Relaxed structures from a DFT study of TiBr4 adsorbed on bare cubic TaN(100), distorted

They can include metastable forms and reference structures, such as a clean host or a free molecule. Learned potentials proposed many of the starting structures, and made any amorphous part.

A slab (Br4N48Ta48Ti), relaxed in r2SCAN+rVV10 with the first 32 atoms held:
101
Lattice="12.4087 0 0 0 12.4087 0 0 0 26" pbc="T T F"
N 0 0 5
N 3.102 0 5
N 6.204 0 5
N 9.306 0 5
Ta 1.551 1.551 5
Ta 4.653 1.551 5
Ta 7.755 1.551 5
Ta 10.858 1.551 5
N 0 3.102 5
N 3.102 3.102 5
N 6.204 3.102 5
N 9.306 3.102 5
Ta 1.551 4.653 5
Ta 4.653 4.653 5
Ta 7.755 4.653 5
Ta 10.858 4.653 5
N 0 6.204 5
N 3.102 6.204 5
N 6.204 6.204 5
N 9.306 6.204 5
Ta 1.551 7.755 5
Ta 4.653 7.755 5
Ta 7.755 7.755 5
Ta 10.858 7.755 5
N 0 9.306 5
N 3.102 9.306 5
N 6.204 9.306 5
N 9.306 9.306 5
Ta 1.551 10.858 5
Ta 4.653 10.858 5
Ta 7.755 10.858 5
Ta 10.858 10.858 5
N 4.599 1.354 7.103
N 10.838 1.385 7.137
N 1.622 1.72 7.102
N 7.76 1.729 7.141
Ta 9.452 3.102 7.111
N 1.622 4.484 7.102
N 7.76 4.475 7.141
N 10.839 4.819 7.137
N 4.599 4.851 7.103
Ta 9.146 6.205 7.104
N 4.611 7.587 7.098
N 7.744 7.925 7.126
N 1.513 7.96 7.063
Ta 9.461 9.307 7.135
N 1.513 10.652 7.063
N 7.744 10.687 7.125
N 4.611 11.026 7.098
Ta 9.146 12.407 7.104
Ta 6.289 0.004 7.217
Ta 3.328 3.102 7.153
Ta 6.056 3.102 7.164
Ta 12.328 3.102 7.215
Ta 0.141 6.219 7.219
Ta 2.893 6.248 7.187
Ta 6.29 6.2 7.217
N 10.825 7.573 7.157
Ta 3.255 9.306 7.18
Ta 6.04 9.306 7.196
Ta 12.198 9.307 7.189
N 10.824 11.04 7.157
Ta 0.14 12.394 7.219
Ta 2.893 12.364 7.187
Ta 4.76 1.467 9.221
Ta 7.619 1.45 9.233
Ta 1.415 1.671 9.227
Ta 10.98 1.678 9.242
Ta 1.415 4.533 9.227
Ta 10.98 4.526 9.242
Ta 4.76 4.736 9.22
Ta 7.619 4.753 9.233
Ta 7.62 7.646 9.224
Ta 4.781 7.681 9.222
Ta 4.782 10.932 9.222
Ta 7.62 10.967 9.224
N 9.26 0.029 9.309
N 9.26 6.175 9.309
Ta 1.589 7.611 9.256
N 3.153 9.306 9.32
N 9.18 9.306 9.307
Ta 1.59 11.002 9.256
N 3.121 0.09 9.392
N 3.134 3.102 9.356
N 9.301 3.102 9.351
N 3.121 6.114 9.392
Ta 10.857 7.859 9.398
N 0.172 9.306 9.367
Ta 10.857 10.754 9.4
N 12.346 0.03 9.454
N 6.226 3.102 9.546
N 12.346 6.173 9.454
N 6.21 9.306 9.545
N 6.186 0.01 9.915
N 6.186 6.193 9.913
N 0.001 3.102 9.983
Ti 12.236 9.306 11.364
Br 1.692 7.537 11.917
Br 1.692 11.076 11.917
Br 10.5 7.54 11.974
Br 10.5 11.072 11.976

A slab (Br4N48Ta48Ti), relaxed in r2SCAN+rVV10 with the first 32 atoms held:
101
Lattice="12.4087 0 0 0 12.4087 0 0 0 26" pbc="T T F"
N 0 0 5
N 3.102 0 5
N 6.204 0 5
N 9.306 0 5
Ta 1.551 1.551 5
Ta 4.653 1.551 5
Ta 7.755 1.551 5
Ta 10.858 1.551 5
N 0 3.102 5
N 3.102 3.102 5
N 6.204 3.102 5
N 9.306 3.102 5
Ta 1.551 4.653 5
Ta 4.653 4.653 5
Ta 7.755 4.653 5
Ta 10.858 4.653 5
N 0 6.204 5
N 3.102 6.204 5
N 6.204 6.204 5
N 9.306 6.204 5
Ta 1.551 7.755 5
Ta 4.653 7.755 5
Ta 7.755 7.755 5
Ta 10.858 7.755 5
N 0 9.306 5
N 3.102 9.306 5
N 6.204 9.306 5
N 9.306 9.306 5
Ta 1.551 10.858 5
Ta 4.653 10.858 5
Ta 7.755 10.858 5
Ta 10.858 10.858 5
Ta 9.145 0 7.104
N 4.61 1.383 7.098
N 7.744 1.72 7.125
N 1.512 1.756 7.064
Ta 9.461 3.102 7.136
N 1.511 4.448 7.064
N 7.744 4.483 7.125
N 4.611 4.821 7.098
Ta 9.146 6.202 7.105
N 4.599 7.557 7.103
N 10.837 7.589 7.137
N 1.623 7.923 7.102
N 7.759 7.933 7.141
Ta 9.452 9.306 7.112
N 1.622 10.689 7.102
N 7.758 10.679 7.141
N 10.838 11.023 7.137
N 4.599 11.054 7.103
Ta 0.14 0.015 7.219
Ta 2.893 0.044 7.187
N 10.824 1.368 7.158
Ta 3.252 3.103 7.181
Ta 6.039 3.102 7.196
Ta 12.198 3.102 7.186
N 10.824 4.835 7.158
Ta 0.14 6.189 7.219
Ta 2.893 6.16 7.187
Ta 6.289 6.208 7.217
Ta 3.329 9.306 7.152
Ta 6.056 9.306 7.164
Ta 12.328 9.306 7.215
Ta 6.288 12.404 7.217
Ta 7.62 1.442 9.224
Ta 4.78 1.478 9.223
Ta 4.78 4.726 9.222
Ta 7.62 4.762 9.224
Ta 4.759 7.672 9.22
Ta 7.619 7.655 9.233
Ta 1.414 7.876 9.227
Ta 10.98 7.883 9.242
Ta 1.414 10.736 9.227
Ta 10.98 10.729 9.242
Ta 4.759 10.942 9.22
Ta 7.618 10.958 9.233
Ta 1.588 1.407 9.257
N 3.151 3.102 9.322
N 9.181 3.102 9.307
Ta 1.589 4.796 9.257
N 9.26 6.234 9.309
N 9.26 12.379 9.309
Ta 10.858 1.655 9.399
N 0.172 3.102 9.365
Ta 10.858 4.548 9.4
N 3.121 6.295 9.392
N 3.134 9.306 9.355
N 9.301 9.306 9.352
N 3.121 12.318 9.392
N 6.21 3.102 9.543
N 12.346 6.235 9.454
N 6.225 9.306 9.546
N 12.346 12.377 9.455
N 6.186 6.214 9.913
N 6.186 12.399 9.914
N 0.001 9.306 9.983
Ti 12.237 3.103 11.364
Br 1.688 1.331 11.916
Br 1.69 4.872 11.916
Br 10.501 1.339 11.976
Br 10.501 4.866 11.976

A slab (Br4N48Ta48Ti), relaxed in rev-vdW-DF2 with the first 32 atoms held:
101
Lattice="12.4534 0 0 0 12.4534 0 0 0 26.0936" pbc="T T F"
N 0 0 5.018
N 3.113 0 5.018
N 6.226 0 5.018
N 9.339 0 5.018
Ta 1.557 1.557 5.018
Ta 4.67 1.557 5.018
Ta 7.783 1.557 5.018
Ta 10.897 1.557 5.018
N 0 3.113 5.018
N 3.113 3.113 5.018
N 6.226 3.113 5.018
N 9.339 3.113 5.018
Ta 1.557 4.67 5.018
Ta 4.67 4.67 5.018
Ta 7.783 4.67 5.018
Ta 10.897 4.67 5.018
N 0 6.226 5.018
N 3.113 6.226 5.018
N 6.226 6.226 5.018
N 9.339 6.226 5.018
Ta 1.557 7.783 5.018
Ta 4.67 7.783 5.018
Ta 7.783 7.783 5.018
Ta 10.897 7.783 5.018
N 0 9.339 5.018
N 3.113 9.339 5.018
N 6.226 9.339 5.018
N 9.339 9.339 5.018
Ta 1.557 10.897 5.018
Ta 4.67 10.897 5.018
Ta 7.783 10.897 5.018
Ta 10.897 10.897 5.018
N 4.639 1.391 7.143
N 1.532 1.747 7.111
N 7.787 1.721 7.15
N 1.531 4.48 7.11
N 7.786 4.505 7.15
N 4.64 4.836 7.143
N 4.634 7.593 7.145
N 1.597 7.946 7.143
N 1.596 10.733 7.144
N 4.634 11.085 7.145
Ta 0.127 0.022 7.248
Ta 2.92 0.027 7.198
Ta 6.322 0 7.244
N 10.867 1.381 7.166
Ta 3.253 3.114 7.2
Ta 6.088 3.113 7.23
Ta 9.501 3.113 7.182
Ta 12.277 3.113 7.228
N 10.867 4.845 7.166
Ta 0.127 6.205 7.248
Ta 2.921 6.198 7.198
Ta 6.323 6.226 7.244
Ta 9.189 6.231 7.15
N 10.884 7.622 7.162
N 7.779 7.955 7.162
Ta 3.304 9.339 7.177
Ta 6.09 9.339 7.211
Ta 9.474 9.34 7.157
Ta 12.36 9.34 7.248
N 7.779 10.724 7.163
N 10.885 11.057 7.162
Ta 9.189 12.448 7.15
Ta 1.589 1.427 9.318
Ta 4.782 1.53 9.263
Ta 7.681 1.474 9.257
Ta 4.782 4.697 9.263
Ta 1.59 4.799 9.317
Ta 7.681 4.752 9.257
Ta 7.675 7.722 9.266
Ta 4.75 7.751 9.26
Ta 1.45 7.872 9.265
Ta 10.991 7.891 9.275
Ta 1.45 10.807 9.265
Ta 10.991 10.788 9.276
Ta 4.751 10.93 9.26
Ta 7.674 10.958 9.266
Ta 10.904 1.622 9.411
N 0.138 3.113 9.419
N 3.166 3.113 9.385
N 9.241 3.113 9.372
Ta 10.904 4.604 9.412
N 3.137 6.302 9.418
N 9.312 6.259 9.363
N 3.147 9.34 9.437
N 9.319 9.339 9.421
N 3.137 12.378 9.417
N 9.312 12.42 9.363
N 12.404 6.27 9.501
N 12.404 12.409 9.501
N 6.244 3.113 9.614
N 6.242 9.34 9.621
N 6.201 6.239 9.797
N 6.201 12.441 9.798
N 0.01 9.339 9.893
Ti 12.356 3.114 11.416
Br 1.728 1.338 11.979
Br 10.6 1.354 12.011
Br 1.729 4.887 11.979
Br 10.601 4.873 12.012

A slab (Br4N48Ta48Ti), relaxed in vdW-DF2 with the first 32 atoms held:
101
Lattice="12.7711 0 0 0 12.7711 0 0 0 26.7592" pbc="T T F"
N 0 0 5.146
N 3.193 0 5.146
N 6.385 0 5.146
N 9.578 0 5.146
Ta 1.596 1.596 5.146
Ta 4.789 1.596 5.146
Ta 7.981 1.596 5.146
Ta 11.175 1.596 5.146
N 0 3.193 5.146
N 3.193 3.193 5.146
N 6.385 3.193 5.146
N 9.578 3.193 5.146
Ta 1.596 4.789 5.146
Ta 4.789 4.789 5.146
Ta 7.981 4.789 5.146
Ta 11.175 4.789 5.146
N 0 6.385 5.146
N 3.193 6.385 5.146
N 6.385 6.385 5.146
N 9.578 6.385 5.146
Ta 1.596 7.981 5.146
Ta 4.789 7.981 5.146
Ta 7.981 7.981 5.146
Ta 11.175 7.981 5.146
N 0 9.578 5.146
N 3.193 9.578 5.146
N 6.385 9.578 5.146
N 9.578 9.578 5.146
Ta 1.596 11.175 5.146
Ta 4.789 11.175 5.146
Ta 7.981 11.175 5.146
Ta 11.175 11.175 5.146
Ta 9.429 0.004 7.311
N 4.728 1.434 7.323
N 1.538 1.811 7.271
N 1.539 4.574 7.271
N 4.727 4.951 7.323
Ta 9.429 6.381 7.311
N 4.724 7.782 7.327
N 1.687 8.156 7.318
Ta 9.723 9.578 7.324
N 1.687 11 7.318
N 4.723 11.373 7.327
Ta 0.154 0.005 7.437
Ta 2.967 0.05 7.394
N 11.165 1.414 7.363
N 7.976 1.763 7.353
Ta 3.342 3.192 7.394
Ta 6.215 3.193 7.398
Ta 9.736 3.192 7.353
N 7.976 4.622 7.353
N 11.165 4.971 7.363
Ta 2.967 6.336 7.394
Ta 0.154 6.379 7.437
N 11.148 7.816 7.376
N 7.994 8.152 7.375
Ta 3.449 9.578 7.361
Ta 6.233 9.578 7.383
N 7.995 11.003 7.376
N 11.147 11.34 7.376
Ta 12.551 3.193 7.514
Ta 6.452 6.39 7.467
Ta 12.7 9.578 7.46
Ta 6.452 12.765 7.467
Ta 1.649 1.415 9.537
Ta 4.952 1.504 9.533
Ta 7.819 1.479 9.53
N 3.234 3.192 9.548
Ta 4.952 4.881 9.533
Ta 7.818 4.906 9.53
Ta 1.649 4.97 9.537
Ta 7.827 7.835 9.549
Ta 4.922 7.866 9.534
Ta 1.453 8.131 9.523
Ta 1.453 11.025 9.523
Ta 4.922 11.29 9.534
Ta 7.827 11.321 9.549
N 9.431 3.193 9.58
N 9.505 6.389 9.57
N 3.224 6.47 9.644
Ta 11.335 8.131 9.551
N 3.219 9.578 9.586
N 9.628 9.578 9.596
Ta 11.335 11.024 9.551
N 3.224 12.686 9.644
N 9.505 12.767 9.57
Ta 11.13 1.713 9.692
N 0.19 3.192 9.715
Ta 11.131 4.671 9.693
N 12.707 6.412 9.719
N 12.707 12.744 9.719
N 6.379 3.193 9.807
N 6.428 9.578 9.784
N 6.368 6.392 10.279
N 0.012 9.578 10.319
N 6.368 12.764 10.28
Ti 12.589 3.192 11.715
Br 1.742 1.366 12.287
Br 1.742 5.019 12.287
Br 10.811 1.38 12.364
Br 10.811 5.005 12.364
